Relaxed structures: Pm-3m CuAu3(100) on P21/m HfSe3(001)

4 cells of CuAu3(100) on 3 of HfSe3(001), with [011] along [100]; the film is strained by −1.2% and −4.9% in the plane and +4.6% along its normal. The learned potential PET-MAD placed the film on the substrate, for up to three pairs of terminations. DFT then relaxed up to 6 Å on each side of the interface, with the rest of the substrate held and the rest of the film rigid, and the same atoms of each slab alone.

The interface (36 Au, 12 Cu, 18 Hf and 54 Se atoms), relaxed in r2SCAN+rVV10:
120
Lattice="0 5.3766 0 -11.1691 0 0 0 0 51.2" pbc="T T F"
Se -10.245 2.143 6.732
Se -6.521 2.143 6.732
Se -2.799 2.143 6.732
Se -10.237 5.163 6.711
Se -6.514 5.163 6.711
Se -2.791 5.163 6.711
Hf -8.38 0.96 8.332
Hf -4.656 0.96 8.332
Hf -0.933 0.96 8.332
Se -8.377 3.65 9.322
Se -4.654 3.65 9.322
Se -0.93 3.65 9.322
Se -10.239 0.956 10.302
Se -6.516 0.956 10.302
Se -2.793 0.956 10.302
Hf -10.238 3.645 11.289
Hf -6.515 3.645 11.289
Hf -2.792 3.645 11.289
Se -8.377 2.452 12.887
Se -4.654 2.452 12.887
Se -0.931 2.452 12.887
Se -8.377 4.816 12.919
Se -4.654 4.816 12.919
Se -0.931 4.816 12.919
Se -10.238 1.014 16.129
Se -6.515 1.014 16.129
Se -2.792 1.014 16.129
Se -10.238 3.378 16.161
Se -6.515 3.378 16.161
Se -2.792 3.378 16.161
Hf -8.377 2.184 17.759
Hf -4.654 2.184 17.759
Hf -0.931 2.184 17.759
Se -8.377 4.875 18.738
Se -4.654 4.875 18.738
Se -0.931 4.875 18.738
Se -10.238 2.185 19.725
Se -6.515 2.185 19.725
Se -2.792 2.185 19.725
Hf -10.238 4.876 20.704
Hf -6.515 4.876 20.704
Hf -2.792 4.876 20.704
Se -8.377 0.67 22.334
Se -4.654 0.67 22.334
Se -0.931 0.67 22.334
Se -8.377 3.683 22.302
Se -4.654 3.683 22.302
Se -0.931 3.683 22.302
Se -10.238 2.244 25.545
Se -6.515 2.244 25.545
Se -2.792 2.244 25.545
Se -10.238 4.609 25.577
Se -6.515 4.609 25.577
Se -2.792 4.609 25.577
Hf -8.377 3.415 27.174
Hf -4.654 3.415 27.174
Hf -0.931 3.415 27.174
Se -8.391 0.73 28.212
Se -4.679 0.723 28.18
Se -0.9 0.732 28.192
Se -6.529 3.412 29.13
Se -2.791 3.414 29.097
Se -10.231 3.42 29.15
Hf -2.793 0.725 30.126
Hf -6.528 0.711 30.185
Hf -10.237 0.754 30.222
Se -4.646 2.122 31.545
Se -0.953 4.716 31.586
Se -0.985 2.063 31.689
Se -8.393 4.73 31.705
Se -4.631 4.78 31.659
Se -8.349 2.086 31.755
Au -9.995 2.05 33.989
Au -4.409 2.058 34.025
Au -7.177 4.771 34.006
Au -1.595 4.766 34.021
Cu -7.254 2.076 34.13
Cu -1.557 2.069 34.102
Cu -4.414 4.756 34.097
Cu -9.95 4.741 34.202
Au -8.591 0.722 36.142
Au -5.809 0.729 36.096
Au -3.001 0.725 36.083
Au -0.202 0.72 36.118
Au -8.588 3.406 36.133
Au -5.806 3.419 36.08
Au -3 3.413 36.069
Au -0.203 3.403 36.105
Au -9.994 2.071 38.194
Cu -7.187 2.067 38.175
Au -4.401 2.075 38.165
Cu -1.619 2.065 38.165
Au -1.616 4.75 38.172
Cu -9.99 4.755 38.182
Au -7.179 4.751 38.186
Cu -4.397 4.76 38.161
Au -8.59 0.723 40.239
Au -5.798 0.724 40.24
Au -3.006 0.723 40.239
Au -0.214 0.724 40.24
Au -8.591 3.413 40.24
Au -5.798 3.412 40.239
Au -3.006 3.413 40.24
Au -0.213 3.412 40.239
Au -9.984 2.066 42.317
Au -4.4 2.066 42.317
Au -7.192 4.755 42.317
Au -1.608 4.755 42.317
Cu -7.194 2.067 42.354
Cu -1.61 2.067 42.354
Cu -9.987 4.755 42.354
Cu -4.402 4.755 42.354
Au -8.588 0.718 44.405
Au -5.796 0.719 44.406
Au -3.004 0.718 44.405
Au -0.211 0.719 44.406
Au -8.588 3.407 44.406
Au -5.796 3.406 44.405
Au -3.003 3.407 44.406
Au -0.211 3.406 44.405

The strained slab of Pm-3m CuAu3(100) alone (36 Au and 12 Cu atoms), relaxed in r2SCAN+rVV10:
48
Lattice="0 5.3766 0 -11.1691 0 0 0 0 24" pbc="T T F"
Au -10 2.066 6.799
Au -4.4 2.064 6.797
Au -7.204 4.756 6.796
Au -1.613 4.757 6.8
Cu -7.202 2.067 7.008
Cu -1.615 2.067 7.009
Cu -9.992 4.755 7.009
Cu -4.406 4.753 7.008
Au -8.596 0.724 8.928
Au -5.804 0.722 8.925
Au -3.011 0.723 8.931
Au -0.219 0.721 8.933
Au -8.598 3.412 8.928
Au -5.806 3.41 8.923
Au -3.013 3.411 8.929
Au -0.222 3.409 8.931
Au -9.993 2.069 11.022
Cu -7.203 2.07 10.991
Au -4.413 2.069 11.021
Cu -1.618 2.068 10.995
Cu -9.993 4.757 10.994
Au -7.2 4.757 11.02
Cu -4.411 4.757 10.991
Au -1.619 4.756 11.023
Au -8.599 0.724 13.091
Au -5.808 0.725 13.092
Au -3.015 0.724 13.091
Au -0.223 0.725 13.092
Au -8.6 3.414 13.092
Au -5.807 3.413 13.091
Au -3.015 3.414 13.092
Au -0.223 3.413 13.091
Au -9.994 2.067 15.17
Cu -7.204 2.068 15.207
Au -4.409 2.067 15.17
Cu -1.619 2.068 15.207
Cu -9.996 4.756 15.207
Au -7.201 4.756 15.17
Cu -4.411 4.756 15.207
Au -1.617 4.756 15.17
Au -8.597 0.719 17.258
Au -5.805 0.72 17.258
Au -3.013 0.719 17.258
Au -0.22 0.72 17.258
Au -8.597 3.408 17.258
Au -5.805 3.408 17.258
Au -3.013 3.408 17.258
Au -0.221 3.408 17.258

The interface (36 Au, 12 Cu, 18 Hf and 54 Se atoms), relaxed in r2SCAN+rVV10:
120
Lattice="0 5.3766 0 -11.1691 0 0 0 0 51.2" pbc="T T F"
Se -10.237 5.163 6.529
Se -6.514 5.163 6.529
Se -2.791 5.163 6.529
Se -10.245 2.143 6.55
Se -6.521 2.143 6.55
Se -2.799 2.143 6.55
Hf -8.38 0.96 8.151
Hf -4.656 0.96 8.151
Hf -0.933 0.96 8.151
Se -8.377 3.65 9.14
Se -4.654 3.65 9.14
Se -0.93 3.65 9.14
Se -10.239 0.956 10.121
Se -6.516 0.956 10.121
Se -2.793 0.956 10.121
Hf -10.238 3.645 11.108
Hf -6.515 3.645 11.108
Hf -2.792 3.645 11.108
Se -8.377 2.452 12.705
Se -4.654 2.452 12.705
Se -0.931 2.452 12.705
Se -8.377 4.816 12.737
Se -4.654 4.816 12.737
Se -0.931 4.816 12.737
Se -10.238 1.014 15.948
Se -6.515 1.014 15.948
Se -2.792 1.014 15.948
Se -10.238 3.378 15.98
Se -6.515 3.378 15.98
Se -2.792 3.378 15.98
Hf -8.377 2.184 17.578
Hf -4.654 2.184 17.578
Hf -0.931 2.184 17.578
Se -8.377 4.875 18.556
Se -4.654 4.875 18.556
Se -0.931 4.875 18.556
Se -10.238 2.185 19.544
Se -6.515 2.185 19.544
Se -2.792 2.185 19.544
Hf -10.238 4.876 20.523
Hf -6.515 4.876 20.523
Hf -2.792 4.876 20.523
Se -8.377 3.683 22.12
Se -4.654 3.683 22.12
Se -0.931 3.683 22.12
Se -8.377 0.67 22.153
Se -4.654 0.67 22.153
Se -0.931 0.67 22.153
Se -10.238 2.244 25.363
Se -6.515 2.244 25.363
Se -2.792 2.244 25.363
Se -10.238 4.609 25.395
Se -6.515 4.609 25.395
Se -2.792 4.609 25.395
Hf -8.377 3.415 26.993
Hf -4.654 3.415 26.993
Hf -0.931 3.415 26.993
Se -8.377 0.722 27.994
Se -4.638 0.734 28.007
Se -0.944 0.733 28.005
Se -10.24 3.412 28.94
Se -6.513 3.413 28.934
Se -2.793 3.43 28.962
Hf -10.241 0.711 29.971
Hf -6.511 0.727 29.97
Hf -2.791 0.762 30.011
Se -8.388 2.029 31.459
Se -4.684 2.103 31.509
Se -0.89 2.091 31.483
Se -8.352 4.724 31.455
Se -4.671 4.792 31.485
Se -0.933 4.797 31.513
Au -8.703 1.756 34.098
Au -5.892 2.394 34.132
Au -0.339 2.378 34.133
Au -7.908 4.445 34.099
Au -10.724 5.067 34.142
Au -5.094 5.076 34.121
Au -3.102 1.728 34.208
Au -2.335 4.409 34.209
Au -6.899 0.704 36.134
Au -9.704 3.384 36.138
Au -1.306 0.723 36.191
Au -4.139 3.418 36.187
Cu -9.671 0.707 36.32
Cu -6.932 3.399 36.318
Cu -4.14 0.71 36.382
Cu -1.299 3.395 36.39
Au -8.325 2.033 38.284
Au -2.746 2.041 38.303
Au -11.109 2.076 38.308
Au -5.545 2.08 38.285
Au -8.28 4.721 38.275
Au -2.694 4.729 38.302
Au -11.062 4.765 38.291
Au -5.498 4.766 38.311
Cu -9.702 0.715 40.382
Au -6.906 0.714 40.363
Cu -4.118 0.715 40.382
Au -1.321 0.714 40.363
Au -9.698 3.402 40.363
Cu -6.91 3.404 40.382
Au -4.114 3.402 40.363
Cu -1.325 3.404 40.382
Au -11.093 2.057 42.469
Au -8.3 2.055 42.47
Au -5.508 2.057 42.469
Au -2.716 2.055 42.47
Au -11.092 4.744 42.47
Au -8.301 4.745 42.469
Au -5.508 4.744 42.47
Au -2.716 4.745 42.469
Cu -9.693 0.713 44.414
Cu -4.109 0.713 44.414
Cu -6.901 3.401 44.414
Cu -1.316 3.401 44.414
Au -6.902 0.711 44.633
Au -1.318 0.711 44.633
Au -9.695 3.399 44.633
Au -4.11 3.399 44.633

The strained slab of Pm-3m CuAu3(100) alone (36 Au and 12 Cu atoms), relaxed in r2SCAN+rVV10:
48
Lattice="0 5.3766 0 -11.1691 0 0 0 0 24" pbc="T T F"
Au -10.709 1.724 6.789
Au -5.125 1.722 6.791
Au -7.917 2.43 6.791
Au -2.332 2.431 6.79
Au -5.898 4.41 6.79
Au -0.313 4.412 6.79
Au -8.69 5.119 6.789
Au -3.105 5.12 6.791
Au -6.908 0.731 8.799
Au -1.321 0.735 8.799
Au -9.699 3.422 8.799
Au -4.115 3.421 8.799
Cu -9.698 0.734 9.018
Cu -4.114 0.733 9.021
Cu -6.906 3.419 9.02
Cu -1.323 3.423 9.02
Au -11.083 2.069 10.938
Au -8.29 2.087 10.938
Au -5.498 2.066 10.938
Au -2.705 2.09 10.939
Au -11.107 4.757 10.938
Au -8.315 4.776 10.938
Au -5.523 4.754 10.938
Au -2.731 4.778 10.938
Cu -9.702 0.735 13.029
Au -6.905 0.734 13.01
Cu -4.117 0.735 13.029
Au -1.321 0.734 13.01
Au -9.698 3.422 13.01
Cu -6.91 3.424 13.029
Au -4.113 3.422 13.01
Cu -1.325 3.424 13.029
Au -11.092 2.077 15.116
Au -8.3 2.075 15.117
Au -5.508 2.077 15.116
Au -2.715 2.075 15.117
Au -11.092 4.764 15.117
Au -8.3 4.765 15.116
Au -5.508 4.764 15.117
Au -2.716 4.765 15.116
Cu -9.693 0.733 17.06
Cu -4.108 0.733 17.06
Cu -6.901 3.421 17.06
Cu -1.316 3.421 17.06
Au -6.902 0.731 17.279
Au -1.317 0.731 17.279
Au -9.694 3.42 17.279
Au -4.11 3.42 17.279
